Relaxed structures from a DFT study of N2 adsorbed on Ru(0001) precovered with 5.9 NH per nm²

They can include metastable forms and reference structures, such as a clean host or a free molecule. Learned potentials proposed many of the starting structures, and made any amorphous part.

A slab (H6N8Ru64), relaxed in rev-vdW-DF2 with the first 32 atoms held:
78
Lattice="10.8425 0 0 -5.4212 9.3898 0 0 0 22.5" pbc="T T F"
Ru 0 1.565 6
Ru 2.711 1.565 6
Ru 5.421 1.565 6
Ru 8.132 1.565 6
Ru -1.355 3.912 6
Ru 1.355 3.912 6
Ru 4.066 3.912 6
Ru 6.777 3.912 6
Ru -2.711 6.26 6
Ru 0 6.26 6
Ru 2.711 6.26 6
Ru 5.421 6.26 6
Ru -4.066 8.607 6
Ru -1.355 8.607 6
Ru 1.355 8.607 6
Ru 4.066 8.607 6
Ru 1.355 0.783 8.138
Ru 4.066 0.783 8.138
Ru 6.777 0.783 8.138
Ru 9.487 0.783 8.138
Ru 0 3.13 8.138
Ru 2.711 3.13 8.138
Ru 5.421 3.13 8.138
Ru 8.132 3.13 8.138
Ru -1.355 5.477 8.138
Ru 1.355 5.477 8.138
Ru 4.066 5.477 8.138
Ru 6.777 5.477 8.138
Ru -2.711 7.825 8.138
Ru 0 7.825 8.138
Ru 2.711 7.825 8.138
Ru 5.421 7.825 8.138
Ru 1.358 3.896 10.236
Ru 6.792 3.912 10.245
Ru -1.369 8.602 10.234
Ru 4.088 8.614 10.242
Ru -0.016 1.581 10.279
Ru 2.732 1.575 10.286
Ru 5.405 1.563 10.274
Ru 8.154 1.569 10.283
Ru -1.345 3.891 10.271
Ru 4.057 3.896 10.273
Ru -2.732 6.271 10.283
Ru 0.02 6.263 10.278
Ru 2.698 6.264 10.284
Ru 5.443 6.269 10.258
Ru -4.068 8.578 10.29
Ru 1.347 8.597 10.286
Ru 1.345 0.772 12.302
Ru 6.776 0.818 12.304
Ru 4.089 5.469 12.35
Ru 4.057 0.852 12.402
Ru 9.485 0.856 12.394
Ru -0.056 3.084 12.392
Ru 2.794 3.099 12.404
Ru 5.346 3.062 12.391
Ru 8.217 3.067 12.385
Ru -1.385 5.46 12.408
Ru 1.376 5.545 12.444
Ru -2.729 7.823 12.376
Ru 6.782 5.505 12.467
Ru 0.054 7.798 12.45
Ru 2.633 7.81 12.451
Ru 5.458 7.821 12.483
N 6.802 3.793 13.584
N 1.366 3.857 13.587
N -1.386 8.647 13.618
N 4.036 8.698 13.63
N 5.378 6.222 13.698
N 1.345 7.04 13.801
N -1.375 5.473 14.361
H 1.367 3.845 14.613
H 6.794 3.779 14.61
H -1.391 8.655 14.644
H 5.37 6.2 14.725
H 4.03 8.7 14.655
H 1.333 7.041 14.827
N -1.353 5.495 15.486

A slab (H6N8Ru64), relaxed in rev-vdW-DF2 with the first 32 atoms held:
78
Lattice="10.8425 0 0 -5.4212 9.3898 0 0 0 22.5" pbc="T T F"
Ru 0 1.565 6
Ru 2.711 1.565 6
Ru 5.421 1.565 6
Ru 8.132 1.565 6
Ru -1.355 3.912 6
Ru 1.355 3.912 6
Ru 4.066 3.912 6
Ru 6.777 3.912 6
Ru -2.711 6.26 6
Ru 0 6.26 6
Ru 2.711 6.26 6
Ru 5.421 6.26 6
Ru -4.066 8.607 6
Ru -1.355 8.607 6
Ru 1.355 8.607 6
Ru 4.066 8.607 6
Ru 1.355 0.783 8.138
Ru 4.066 0.783 8.138
Ru 6.777 0.783 8.138
Ru 9.487 0.783 8.138
Ru 0 3.13 8.138
Ru 2.711 3.13 8.138
Ru 5.421 3.13 8.138
Ru 8.132 3.13 8.138
Ru -1.355 5.477 8.138
Ru 1.355 5.477 8.138
Ru 4.066 5.477 8.138
Ru 6.777 5.477 8.138
Ru -2.711 7.825 8.138
Ru 0 7.825 8.138
Ru 2.711 7.825 8.138
Ru 5.421 7.825 8.138
Ru 8.132 1.549 10.249
Ru 2.719 1.56 10.235
Ru 0.013 6.267 10.249
Ru 5.41 6.266 10.234
Ru 0.009 1.548 10.275
Ru 5.439 1.542 10.282
Ru -1.366 3.919 10.279
Ru 1.375 3.913 10.275
Ru 4.053 3.922 10.281
Ru 6.79 3.922 10.279
Ru -2.712 6.243 10.279
Ru 2.718 6.238 10.283
Ru -4.081 8.613 10.281
Ru -1.326 8.604 10.282
Ru 1.333 8.62 10.26
Ru 4.088 8.612 10.283
Ru 5.403 3.101 12.304
Ru -2.695 7.855 12.304
Ru 1.299 0.718 12.398
Ru 9.575 0.747 12.393
Ru 4.11 0.757 12.377
Ru 0.032 3.111 12.408
Ru 2.738 3.211 12.398
Ru 8.123 3.209 12.436
Ru -1.429 5.445 12.436
Ru 1.429 5.418 12.393
Ru 4.002 5.446 12.401
Ru 6.828 5.448 12.446
Ru 2.727 7.815 12.363
Ru 5.416 7.896 12.401
Ru 6.739 0.796 12.482
Ru -0.03 7.851 12.482
N 2.721 1.559 13.576
N 8.211 1.592 13.61
N 0.016 6.178 13.61
N 5.381 6.283 13.601
N 1.402 8.58 13.67
N 8.123 4.7 13.795
N 0.026 3.11 14.362
H 2.719 1.56 14.602
H 8.244 1.584 14.636
H 0.038 6.153 14.636
H 5.357 6.297 14.625
H 1.437 8.56 14.696
H -2.696 4.686 14.821
N -0.013 3.128 15.487

A slab (H6N8Ru64), relaxed in rev-vdW-DF2 with the first 32 atoms held:
78
Lattice="10.8425 0 0 -5.4212 9.3898 0 0 0 22.5" pbc="T T F"
Ru 0 1.565 6
Ru 2.711 1.565 6
Ru 5.421 1.565 6
Ru 8.132 1.565 6
Ru -1.355 3.912 6
Ru 1.355 3.912 6
Ru 4.066 3.912 6
Ru 6.777 3.912 6
Ru -2.711 6.26 6
Ru 0 6.26 6
Ru 2.711 6.26 6
Ru 5.421 6.26 6
Ru -4.066 8.607 6
Ru -1.355 8.607 6
Ru 1.355 8.607 6
Ru 4.066 8.607 6
Ru 1.355 0.783 8.138
Ru 4.066 0.783 8.138
Ru 6.777 0.783 8.138
Ru 9.487 0.783 8.138
Ru 0 3.13 8.138
Ru 2.711 3.13 8.138
Ru 5.421 3.13 8.138
Ru 8.132 3.13 8.138
Ru -1.355 5.477 8.138
Ru 1.355 5.477 8.138
Ru 4.066 5.477 8.138
Ru 6.777 5.477 8.138
Ru -2.711 7.825 8.138
Ru 0 7.825 8.138
Ru 2.711 7.825 8.138
Ru 5.421 7.825 8.138
Ru -0.014 1.572 10.271
Ru 2.729 1.573 10.257
Ru 5.394 1.558 10.282
Ru 8.154 1.569 10.284
Ru -1.362 3.896 10.265
Ru 1.367 3.912 10.255
Ru 4.05 3.895 10.283
Ru 6.788 3.91 10.253
Ru -2.74 6.255 10.283
Ru 0.023 6.265 10.276
Ru 2.696 6.264 10.27
Ru 5.441 6.267 10.26
Ru -4.079 8.587 10.286
Ru -1.351 8.6 10.255
Ru 1.347 8.596 10.27
Ru 4.082 8.604 10.257
Ru 6.763 0.781 12.298
Ru 1.344 0.774 12.351
Ru 9.497 0.87 12.398
Ru -0.075 3.103 12.386
Ru 5.399 3.091 12.364
Ru 8.192 3.071 12.388
Ru -1.364 5.476 12.4
Ru 4.051 5.473 12.354
Ru 1.373 5.562 12.394
Ru -2.726 7.8 12.364
Ru 0.07 7.784 12.392
Ru 2.625 7.809 12.392
Ru 4.085 0.808 12.488
Ru 2.753 3.141 12.489
Ru 6.771 5.498 12.473
Ru 5.455 7.844 12.494
N 6.804 3.805 13.614
N 1.286 3.982 13.602
N -1.315 8.521 13.622
N 3.974 8.687 13.611
N 2.653 1.536 13.685
N 5.358 6.235 13.686
N -1.393 5.476 14.363
H 6.805 3.792 14.64
H 1.254 3.982 14.628
H -1.31 8.499 14.648
H 3.951 8.688 14.636
H 2.627 1.522 14.711
H 5.323 6.213 14.711
N -1.416 5.478 15.487
